Relaxed structures: Re(0001) on Ti-ended Ti2SC(0001) (211 MAX structure)

The metal film is strained to fit the substrate, and the learned potential PET-MAD placed it. DFT then relaxed the substrate's upper half and the film's two nearest planes, with the rest of the film rigid.

The interface (14 C, 36 Re, 14 S and 28 Ti atoms), relaxed in r2SCAN+rVV10:
92
Lattice="1.5977 -8.302 0 7.9886 -2.7673 0 0 0 29.4819" pbc="T T F"
S 7.988 -10.147 5.5
S 3.195 -7.38 5.5
S 6.391 -7.38 5.5
S 1.597 -4.612 5.5
S 4.793 -4.612 5.5
S 7.988 -4.612 5.5
S 3.195 -1.845 5.5
Ti 6.39 -9.224 7.005
Ti 1.597 -6.457 7.005
Ti 4.792 -6.457 7.005
Ti 7.988 -6.457 7.005
Ti 3.194 -3.69 7.005
Ti 6.39 -3.69 7.005
Ti 1.597 -0.922 7.005
C 4.793 -8.302 8.258
C 7.988 -8.302 8.258
C 3.195 -5.535 8.258
C 6.391 -5.535 8.258
C 1.597 -2.767 8.258
C 4.793 -2.767 8.258
C 0 0 8.258
Ti 7.989 -10.147 9.351
Ti 3.195 -7.38 9.351
Ti 6.391 -7.38 9.351
Ti 1.598 -4.612 9.351
Ti 4.793 -4.612 9.351
Ti 7.989 -4.612 9.351
Ti 3.195 -1.845 9.351
S 6.391 -9.225 11.039
S 1.595 -6.454 11.052
S 4.791 -6.461 11.052
S 7.995 -6.451 11.051
S 3.2 -3.69 11.052
S 6.393 -3.699 11.05
S 1.589 -0.92 11.05
Ti 7.981 -10.159 12.737
Ti 3.178 -7.373 12.736
Ti 6.403 -7.381 12.738
Ti 1.612 -4.602 12.737
Ti 4.795 -4.631 12.736
Ti 3.189 -1.834 12.737
Ti 7.987 -4.613 12.771
C 4.806 -8.286 13.836
C 7.997 -8.324 13.835
C 3.195 -5.536 13.842
C 4.771 -2.766 13.836
C 6.418 -5.576 13.875
C 7.939 -2.773 13.874
C 1.618 -2.724 13.874
Ti 6.391 -9.226 14.973
Ti 1.593 -6.455 14.996
Ti 4.791 -6.465 14.995
Ti 8.111 -6.527 14.994
Ti 6.269 -3.764 14.994
Ti 3.201 -3.689 14.995
Ti 1.594 -0.784 14.993
Re 7.984 -8.905 17.277
Re 5.315 -8.009 17.277
Re 2.796 -7.105 17.312
Re 4.749 -5.104 17.313
Re 2.041 -4.41 17.314
Re 4.277 -2.468 17.277
Re 7.275 -6.063 17.368
Re 7.093 -3.274 17.367
Re 1.614 -1.744 17.367
Re 6.937 -7.717 19.42
Re 4.279 -6.752 19.431
Re 1.604 -5.874 19.431
Re 3.702 -3.996 19.431
Re 5.83 -2.157 19.421
Re 3.211 -1.211 19.422
Re 6.396 -4.903 19.463
Re 1.043 -3.086 19.463
Re 0.549 -0.328 19.463
Re 7.99 -8.923 21.673
Re 5.327 -8.001 21.673
Re 2.664 -7.078 21.673
Re 7.457 -6.156 21.673
Re 4.794 -5.234 21.673
Re 2.131 -4.311 21.673
Re 6.925 -3.389 21.673
Re 4.262 -2.466 21.673
Re 1.599 -1.544 21.673
Re 6.925 -7.693 23.898
Re 4.262 -6.771 23.898
Re 1.599 -5.848 23.898
Re 6.392 -4.926 23.898
Re 3.729 -4.004 23.898
Re 1.066 -3.081 23.898
Re 5.859 -2.159 23.898
Re 3.197 -1.236 23.898
Re 0.534 -0.314 23.898

The substrate's slab alone (14 C, 14 S and 28 Ti atoms), relaxed in r2SCAN+rVV10:
56
Lattice="1.5977 -8.302 0 7.9886 -2.7673 0 0 0 29.4819" pbc="T T F"
S 7.988 -10.147 5.5
S 3.195 -7.38 5.5
S 6.391 -7.38 5.5
S 1.597 -4.612 5.5
S 4.793 -4.612 5.5
S 7.988 -4.612 5.5
S 3.195 -1.845 5.5
Ti 6.39 -9.224 7.005
Ti 1.597 -6.457 7.005
Ti 4.792 -6.457 7.005
Ti 7.988 -6.457 7.005
Ti 3.194 -3.69 7.005
Ti 6.39 -3.69 7.005
Ti 1.597 -0.922 7.005
C 4.793 -8.302 8.258
C 7.988 -8.302 8.258
C 3.195 -5.535 8.258
C 6.391 -5.535 8.258
C 1.597 -2.767 8.258
C 4.793 -2.767 8.258
C 0 0 8.258
Ti 7.989 -10.147 9.351
Ti 3.195 -7.38 9.351
Ti 6.391 -7.38 9.351
Ti 1.598 -4.612 9.351
Ti 4.793 -4.612 9.351
Ti 7.989 -4.612 9.351
Ti 3.195 -1.845 9.351
S 6.391 -9.224 11.041
S 1.598 -6.457 11.041
S 4.793 -6.457 11.041
S 7.989 -6.457 11.041
S 3.195 -3.69 11.041
S 6.391 -3.69 11.041
S 1.598 -0.922 11.041
Ti 7.989 -10.147 12.718
Ti 3.196 -7.38 12.718
Ti 6.391 -7.38 12.718
Ti 1.598 -4.612 12.718
Ti 4.793 -4.612 12.718
Ti 7.989 -4.612 12.718
Ti 3.196 -1.845 12.718
C 4.793 -8.302 13.901
C 7.989 -8.302 13.901
C 3.195 -5.535 13.901
C 6.391 -5.535 13.901
C 1.598 -2.768 13.901
C 4.793 -2.768 13.901
C 0 0 13.901
Ti 6.39 -9.225 14.904
Ti 1.597 -6.458 14.904
Ti 4.793 -6.457 14.904
Ti 7.988 -6.457 14.904
Ti 3.195 -3.69 14.904
Ti 6.39 -3.69 14.904
Ti 1.597 -0.923 14.904

The strained film alone (36 Re atoms), relaxed in r2SCAN+rVV10:
36
Lattice="1.5977 -8.302 0 7.9886 -2.7673 0 0 0 29.4819" pbc="T T F"
Re 7.962 -9.414 17.284
Re 5.299 -8.492 17.284
Re 2.636 -7.569 17.284
Re 7.429 -6.647 17.284
Re 4.766 -5.724 17.284
Re 2.104 -4.802 17.284
Re 6.897 -3.88 17.284
Re 4.234 -2.957 17.284
Re 1.571 -2.035 17.284
Re 6.895 -8.182 19.335
Re 4.233 -7.26 19.335
Re 1.57 -6.337 19.335
Re 6.363 -5.415 19.335
Re 3.7 -4.492 19.335
Re 1.037 -3.57 19.335
Re 5.83 -2.648 19.335
Re 3.167 -1.725 19.335
Re 0.505 -0.803 19.335
Re 7.966 -9.417 21.589
Re 5.303 -8.495 21.589
Re 2.64 -7.572 21.589
Re 7.433 -6.65 21.589
Re 4.771 -5.727 21.589
Re 2.108 -4.805 21.589
Re 6.901 -3.882 21.589
Re 4.238 -2.96 21.589
Re 1.575 -2.037 21.589
Re 6.901 -8.187 23.814
Re 4.238 -7.265 23.814
Re 1.575 -6.342 23.814
Re 6.368 -5.42 23.814
Re 3.705 -4.497 23.814
Re 1.043 -3.575 23.814
Re 5.836 -2.652 23.814
Re 3.173 -1.73 23.814
Re 0.51 -0.807 23.814
